Relaxed surfaces of MgSiO3 (P21/c)

Miller indices refer to the conventional cell with roughly a = 9.4 Å, b = 8.8 Å, c = 5.2 Å, beta = 103.3°. A slab's termination, or an adsorbate's site, needn't be the most stable one. Unless it was free, the lattice is the bulk crystal's, which may come from another functional.

A (110) slab (16 Mg, 48 O and 16 Si atoms), relaxed in r2SCAN:
80
Lattice="5.1658 0 0 2.1535 12.683 0 0 0 26.655" pbc="T T F"
O 2.174 2.232 7.114
O 6.141 8.575 7.189
Mg 1.426 3.91 7.721
O 5.792 5.821 7.709
Mg 5.381 10.273 7.727
O 4.505 12.131 7.672
Si 2.216 1.009 8.099
Si 6.278 7.316 8.126
O 4.912 3.351 8.476
O 3.751 9.648 8.562
O 2.712 7.142 8.691
O 0.725 0.877 8.93
Mg 4.23 5.194 8.85
Mg 3.064 11.437 8.967
O 2.459 4.283 9.33
O 3.309 1.297 9.358
Si 4.793 2.048 9.393
Si 3.692 8.294 9.406
O 6.394 10.77 9.38
O 5.239 7.617 9.484
Si 5.795 11.013 10.841
O 4.209 11.581 10.754
Si 2.483 4.593 10.889
O 3.956 5.363 10.944
O 3.129 8.524 10.888
O 4.936 2.388 10.952
O 1.349 5.723 11.279
O 6.794 12.202 11.463
Mg 1.394 7.927 11.565
Mg 3.289 1.549 11.668
O 5.754 9.783 11.891
O 2.416 3.4 11.973
Si 3.2 12.062 12.019
Si 5.075 5.67 12.113
O 1.614 0.797 12.445
O 4.977 7.171 12.616
Mg 0.69 2.589 12.711
Mg 4.02 8.924 12.675
O 3.198 10.867 13.104
O 5.033 4.475 13.186
O 2.287 8.208 13.469
O 4.122 1.816 13.551
Mg 6.629 10.094 13.944
Mg 3.299 3.759 13.98
O 2.342 5.512 14.039
O 5.705 11.886 14.21
Si 2.244 7.013 14.542
Si 4.12 0.621 14.636
O 4.903 9.283 14.682
O 1.565 2.9 14.764
Mg 4.03 11.133 14.987
Mg 5.925 4.756 15.09
O 0.525 0.481 15.192
O 5.97 6.96 15.376
O 3.364 7.32 15.711
O 2.383 10.295 15.703
Si 1.524 1.67 15.814
O 4.19 4.159 15.767
Si 4.837 8.09 15.766
O 3.11 1.102 15.901
Si 3.627 4.389 17.249
O 2.08 5.066 17.171
O 0.925 1.913 17.275
O 4.86 8.4 17.325
Si 2.526 10.635 17.262
O 4.011 11.386 17.297
Mg 4.255 1.246 17.688
O 6.594 11.806 17.725
Mg 3.089 7.489 17.805
O 4.608 5.541 17.964
O 3.568 3.035 18.093
O 2.407 9.332 18.179
Si 1.041 5.367 18.528
Si 5.103 11.674 18.556
Mg 1.938 2.41 18.928
O 1.528 6.862 18.946
Mg 5.894 8.773 18.934
O 2.814 0.552 18.983
O 1.178 4.108 19.465
O 5.145 10.451 19.541

A (010) slab (16 Mg, 48 O and 16 Si atoms), relaxed in r2SCAN:
80
Lattice="5.1658 0 0 2.1535 9.1239 0 0 0 31.9551" pbc="T T F"
O 2.505 5.688 7.114
O 5.52 8.007 7.353
Mg 3.928 6.938 7.518
Si 2.463 4.917 8.492
O 2.304 3.32 8.572
Si 6.277 8.675 8.565
O 4.263 1.15 8.655
Mg 0.719 2.219 8.786
O 2.753 8.173 8.814
O 3.953 5.449 9.1
O 1.363 5.542 9.6
O 5.336 8.162 9.905
Si 3.738 8.608 10.132
O 1.598 1.105 10.194
Mg 3.303 2.276 10.171
O 5.033 3.343 10.195
Si 5.087 4.96 10.181
Mg 6.564 6.917 11.439
O 3.125 7.874 11.397
O 2.372 3.429 11.565
O 4.969 5.69 11.585
O 4.193 1.241 11.741
Mg 0.761 2.208 11.758
Mg 4.022 6.85 12.923
Si 3.598 0.494 13.01
Si 2.268 4.171 12.966
O 2.296 5.783 12.979
O 5.743 7.999 12.988
O 2.002 0.965 13.273
O 5.963 3.594 13.503
O 3.377 3.595 14.049
O 4.591 0.965 14.287
Si 1.014 0.487 14.55
Si 4.847 4.168 14.579
O 4.877 5.781 14.565
Mg 6.604 6.852 14.617
O 3.163 7.992 14.564
O 1.609 1.226 15.825
Mg 3.329 2.229 15.867
O 4.956 3.44 15.987
O 2.364 5.684 15.968
Mg 3.99 6.895 16.088
O 5.711 7.898 16.13
Mg 0.716 2.272 17.338
O 4.156 1.131 17.392
O 2.442 3.343 17.39
Si 2.472 4.956 17.376
Si 6.305 8.637 17.406
O 2.729 8.159 17.669
O 3.942 5.528 17.906
O 1.356 5.529 18.452
O 5.317 8.159 18.682
Si 3.721 8.63 18.946
O 1.576 1.125 18.967
Mg 3.297 2.274 19.032
O 5.023 3.34 18.976
Si 5.051 4.953 18.989
Mg 6.559 6.916 20.198
O 3.126 7.883 20.214
O 2.35 3.434 20.37
O 4.947 5.695 20.39
Mg 0.756 2.207 20.516
O 4.195 1.25 20.558
Si 3.581 0.516 21.823
Si 2.233 4.164 21.774
O 2.286 5.78 21.76
Mg 4.017 6.848 21.785
O 5.721 8.019 21.761
O 1.983 0.962 22.05
O 5.956 3.582 22.355
O 3.366 3.675 22.855
O 4.566 0.951 23.141
Mg 6.601 6.905 23.169
O 3.057 7.973 23.3
Si 1.043 0.449 23.39
O 5.016 5.804 23.383
Si 4.856 4.207 23.463
Mg 3.392 2.186 24.437
O 1.799 1.117 24.602
O 4.814 3.436 24.841

A (120) slab (24 Mg, 72 O and 24 Si atoms), relaxed in r2SCAN with the first 66 atoms held:
120
Lattice="5.1658 0 0 -0.8587 20.2631 0 0 0 29.2247" pbc="T T F"
O 0.14 8.524 11.517
Si 3.717 9.067 11.549
Mg 3.329 1.957 11.56
Si 2.476 5.073 11.735
Mg 2.9 12.185 11.761
O 0.152 18.631 11.848
O 1.608 1.037 11.956
O 3.948 5.818 11.958
Si 4.414 14.493 12.078
O 1.179 11.304 12.236
O 2.444 3.625 12.447
Mg 3.591 17.63 12.397
O 1.365 6.059 12.457
O 2.942 14.204 12.801
O 1.863 16.638 12.81
Mg 0.716 2.633 12.861
O 3.128 8.96 13.022
Si -0.107 5.77 13.18
O 0.36 14.445 13.3
O 2.699 19.226 13.302
O 4.155 1.632 13.41
Mg 1.407 8.078 13.497
Si 1.831 15.19 13.523
Si 0.59 11.196 13.709
O 4.167 11.739 13.741
Mg 0.978 18.306 13.698
O -0.139 4.312 13.87
Si 4.146 0.184 14.134
O -0.219 7.038 14.131
O -0.648 17.163 14.117
Mg 3.299 3.372 14.39
O 0.582 9.728 14.393
O 1.584 12.176 14.645
O -0.289 20.134 14.579
O 1.572 2.319 14.832
Mg 4.021 8.675 14.835
O 2.372 5.009 15.094
Si 3.173 11.863 15.091
O 1.943 15.147 15.108
O 2.292 7.735 15.355
O 3.152 0.307 15.484
Si 1.563 0.851 15.516
Mg 0.317 14.004 15.527
Mg 0.746 3.969 15.728
Si -0.537 17.119 15.702
O 3.165 10.414 15.815
O 3.762 13.084 15.923
O 0.935 17.865 15.925
Si 2.261 6.277 16.045
O 4.191 3.087 16.202
Mg 1.438 9.413 16.364
O -0.568 15.672 16.414
O 3.518 18.106 16.424
O 0.789 5.988 16.767
O -0.29 8.421 16.777
Mg 2.869 14.68 16.827
O 0.974 0.743 16.989
Si 2.046 17.817 17.146
O 3.372 6.229 17.267
O 0.545 11.01 17.269
O 1.142 13.679 17.377
Si 4.844 6.974 17.49
Mg 3.561 20.124 17.464
Si 3.602 2.98 17.675
O 2.013 3.523 17.708
Mg 3.99 10.09 17.664
O 2.19 1.272 7.168
O 2.126 4.079 7.482
Mg 0.725 0.342 8.005
Si 2.135 2.601 8.035
O 3.533 19.427 8.352
Mg 1.337 5.439 8.547
O 0.635 2.257 8.819
O 4.808 4.725 9.059
O 0.574 7.279 9.231
O 3.228 2.498 9.351
O 1.048 10.006 9.516
Si 4.704 3.216 9.579
Si 2.768 19.359 9.726
O 1.134 19.915 9.747
Mg 4.11 6.317 9.949
Si 1.138 8.53 10.08
O 2.382 5.264 10.167
O 2.749 8.148 10.53
Mg 0.173 11.359 10.526
O 2.64 17.938 10.499
O 4.569 0.113 10.732
O 3.679 10.585 11.01
Mg 0.992 17.062 11.027
O 4.493 13.212 11.086
Si 0.149 20.101 11.104
O 4.907 3.082 11.169
O -0.596 15.934 11.403
O 1.891 16.376 17.822
O 2.412 8.965 18.056
Si 1.145 12.209 18.121
O 1.968 19.098 18.138
O 3.64 1.461 18.215
Mg 0.303 15.248 18.198
O 2.75 11.934 18.493
Mg 1.981 0.688 18.699
O 4.571 3.899 18.695
O 3.821 14.372 18.725
Si 1.015 3.516 19.145
O -0.228 6.782 19.058
Mg 3.21 5.73 19.275
O 0.161 12.395 19.478
Si 3.693 12.95 19.499
Si 2.615 8.831 19.646
O 1.105 2.041 19.709
O 4.092 9.549 19.874
O 1.58 4.768 19.993
O 2.511 7.321 20.166
O 1.518 9.79 20.406
Mg 0.816 6.607 20.678
O 2.928 12.883 20.873
Si 0.019 9.446 21.19
Mg 1.428 11.705 21.22
O 0.028 7.967 21.743
O -0.036 10.775 22.057
